Relaxed surfaces of ScZr3C4 (Pm-3m)

Miller indices refer to the conventional cell with roughly a = 4.7 Å. A slab's termination, or an adsorbate's site, needn't be the most stable one. Unless it was free, the lattice is the bulk crystal's, which may come from another functional.

A (100) slab (8 C, 2 Sc and 6 Zr atoms), relaxed in r2SCAN with the first 8 atoms held:
16
Lattice="4.699 0 0 0 4.699 0 0 0 22.0485" pbc="T T F"
Sc 0 0 6.297
C 2.349 0 6.285
C 0 2.349 6.285
Zr 2.349 2.349 6.289
C 0 0 8.599
Zr 2.349 0 8.599
Zr 0 2.349 8.599
C 2.349 2.349 8.599
Sc 0 0 10.927
Zr 2.349 2.349 10.937
C 2.349 0 10.979
C 0 2.349 10.979
Zr 2.349 0 13.224
Zr 0 2.349 13.224
C 2.349 2.349 13.256
C 0 0 13.352

A (100) slab (8 C, 2 Sc and 6 Zr atoms), relaxed in r2SCAN with the first 8 atoms held:
16
Lattice="4.699 0 0 0 4.699 0 0 0 22.0485" pbc="T T F"
C 0 0 6.201
Zr 2.349 0 6.331
Zr 0 2.349 6.331
C 2.349 2.349 6.297
Sc 0 0 8.599
C 2.349 0 8.599
C 0 2.349 8.599
Zr 2.349 2.349 8.599
C 0 0 10.928
Zr 2.349 0 10.946
Zr 0 2.349 10.946
C 2.349 2.349 10.982
Sc 0 0 13.247
C 2.349 0 13.264
C 0 2.349 13.264
Zr 2.349 2.349 13.264

A (100) slab with H added as an adsorbate (16 C, 1 H, 4 Sc and 12 Zr atoms), relaxed in r2SCAN with the first 16 atoms held:
33
Lattice="4.699 4.699 0 -4.699 4.699 0 0 0 22.0485" pbc="T T F"
Sc 0 0 6.297
Zr -2.349 2.349 6.289
C 0 2.349 6.285
Zr 2.349 2.349 6.289
C -2.349 4.699 6.285
Sc 0 4.699 6.297
C 2.349 4.699 6.285
C 0 7.048 6.285
C 0 0 8.599
C -2.349 2.349 8.599
Zr 0 2.349 8.599
C 2.349 2.349 8.599
Zr -2.349 4.699 8.599
C 0 4.699 8.599
Zr 2.349 4.699 8.599
Zr 0 7.048 8.599
Zr -2.35 2.349 10.932
Zr 2.35 2.35 10.932
Sc 0.001 4.7 10.908
Sc 4.698 4.698 10.936
C 0.001 2.343 10.991
C -2.356 4.7 10.991
C 2.355 4.7 10.99
C 0.001 7.054 10.99
Zr 0.001 2.388 13.2
Zr -2.31 4.7 13.2
Zr 2.313 4.7 13.2
Zr 0.001 7.012 13.2
C -2.347 2.352 13.252
C 2.352 2.352 13.252
C 0.002 4.701 13.348
C 0.002 0.002 13.419
H 4.683 4.683 14.545

A (100) slab with H added as an adsorbate (16 C, 1 H, 4 Sc and 12 Zr atoms), relaxed in r2SCAN with the first 16 atoms held:
33
Lattice="4.699 4.699 0 -4.699 4.699 0 0 0 22.0485" pbc="T T F"
C 0 0 6.201
C 0 4.699 6.201
C -2.349 2.349 6.297
Zr 0 2.349 6.331
C 2.349 2.349 6.297
Zr -2.349 4.699 6.331
Zr 2.349 4.699 6.331
Zr 0 7.048 6.331
Sc 0 0 8.599
Zr -2.349 2.349 8.599
C 0 2.349 8.599
Zr 2.349 2.349 8.599
C -2.349 4.699 8.599
Sc 0 4.699 8.599
C 2.349 4.699 8.599
C 0 7.048 8.599
Zr 0 2.35 10.936
C -4.688 4.699 10.933
Zr -2.349 4.699 10.947
C -0.013 4.699 10.934
Zr 2.35 4.699 10.923
Zr 0 7.048 10.936
C -2.349 2.349 10.986
C 2.35 2.35 10.986
Zr 2.35 2.405 13.237
Sc 0.022 4.699 13.223
C 2.35 4.699 13.236
Sc 4.678 4.699 13.219
Zr 2.35 6.993 13.237
C 0 2.35 13.263
C -2.349 4.699 13.303
C 0 7.048 13.263
H -2.387 4.699 14.427

A (100) slab with N added as an adsorbate (16 C, 1 N, 4 Sc and 12 Zr atoms), relaxed in r2SCAN with the first 16 atoms held:
33
Lattice="4.699 4.699 0 -4.699 4.699 0 0 0 22.0485" pbc="T T F"
C 0 0 6.201
C 0 4.699 6.201
C -2.349 2.349 6.297
Zr 0 2.349 6.331
C 2.349 2.349 6.297
Zr -2.349 4.699 6.331
Zr 2.349 4.699 6.331
Zr 0 7.048 6.331
Sc 0 0 8.599
Zr -2.349 2.349 8.599
C 0 2.349 8.599
Zr 2.349 2.349 8.599
C -2.349 4.699 8.599
Sc 0 4.699 8.599
C 2.349 4.699 8.599
C 0 7.048 8.599
C 0 0 10.94
Zr 0.006 2.349 10.941
C 2.349 2.349 10.872
Zr -2.349 4.705 10.941
C 0 4.699 10.94
Zr 2.349 4.693 10.941
Zr -0.006 7.048 10.941
C -2.349 2.349 10.962
Zr -2.349 2.349 13.246
C -0.044 2.349 13.244
C -2.349 4.655 13.244
C 2.349 4.743 13.244
C 0.044 7.048 13.244
Sc 0 0 13.305
Zr 2.349 2.349 13.311
Sc 0 4.699 13.305
N 2.349 2.349 15.279

A (100) slab with N added as an adsorbate (16 C, 1 N, 4 Sc and 12 Zr atoms), relaxed in r2SCAN with the first 16 atoms held:
33
Lattice="4.699 4.699 0 -4.699 4.699 0 0 0 22.0485" pbc="T T F"
Sc 0 0 6.297
Zr -2.349 2.349 6.289
C 0 2.349 6.285
Zr 2.349 2.349 6.289
C -2.349 4.699 6.285
Sc 0 4.699 6.297
C 2.349 4.699 6.285
C 0 7.048 6.285
C 0 0 8.599
C -2.349 2.349 8.599
Zr 0 2.349 8.599
C 2.349 2.349 8.599
Zr -2.349 4.699 8.599
C 0 4.699 8.599
Zr 2.349 4.699 8.599
Zr 0 7.048 8.599
Sc 0 0.004 10.922
Zr -2.342 2.349 10.942
C 0 2.349 10.868
Zr 2.342 2.349 10.942
Sc 0 4.695 10.922
C -2.349 4.699 10.997
C 2.349 4.699 10.997
C 0 7.048 10.968
C -2.301 7.048 13.223
Zr 0 7.048 13.217
C 2.301 7.048 13.223
Zr 0 2.349 13.293
Zr -2.349 4.699 13.254
C 0 4.735 13.308
Zr 2.349 4.699 13.254
C 0 9.362 13.308
N 0 2.349 15.26

A (100) slab with N added as an adsorbate (16 C, 1 N, 4 Sc and 12 Zr atoms), relaxed in r2SCAN with the first 16 atoms held:
33
Lattice="4.699 4.699 0 -4.699 4.699 0 0 0 22.0485" pbc="T T F"
C 0 0 6.201
C 0 4.699 6.201
C -2.349 2.349 6.297
Zr 0 2.349 6.331
C 2.349 2.349 6.297
Zr -2.349 4.699 6.331
Zr 2.349 4.699 6.331
Zr 0 7.048 6.331
Sc 0 0 8.599
Zr -2.349 2.349 8.599
C 0 2.349 8.599
Zr 2.349 2.349 8.599
C -2.349 4.699 8.599
Sc 0 4.699 8.599
C 2.349 4.699 8.599
C 0 7.048 8.599
Zr -2.356 4.699 10.841
Zr 2.358 4.699 10.889
Zr 0.006 2.354 10.962
C 2.355 2.358 11.006
C -4.678 4.699 10.963
C -0.022 4.699 10.986
Zr 0.006 7.044 10.962
C 2.355 7.04 11.006
C -2.375 4.699 13.215
C 2.374 4.699 13.249
Sc 4.625 4.699 13.222
C 0.047 2.333 13.285
Zr 2.371 2.49 13.258
Sc 0.117 4.699 13.253
Zr 2.371 6.908 13.258
C 0.047 7.065 13.285
N -2.043 4.699 14.373
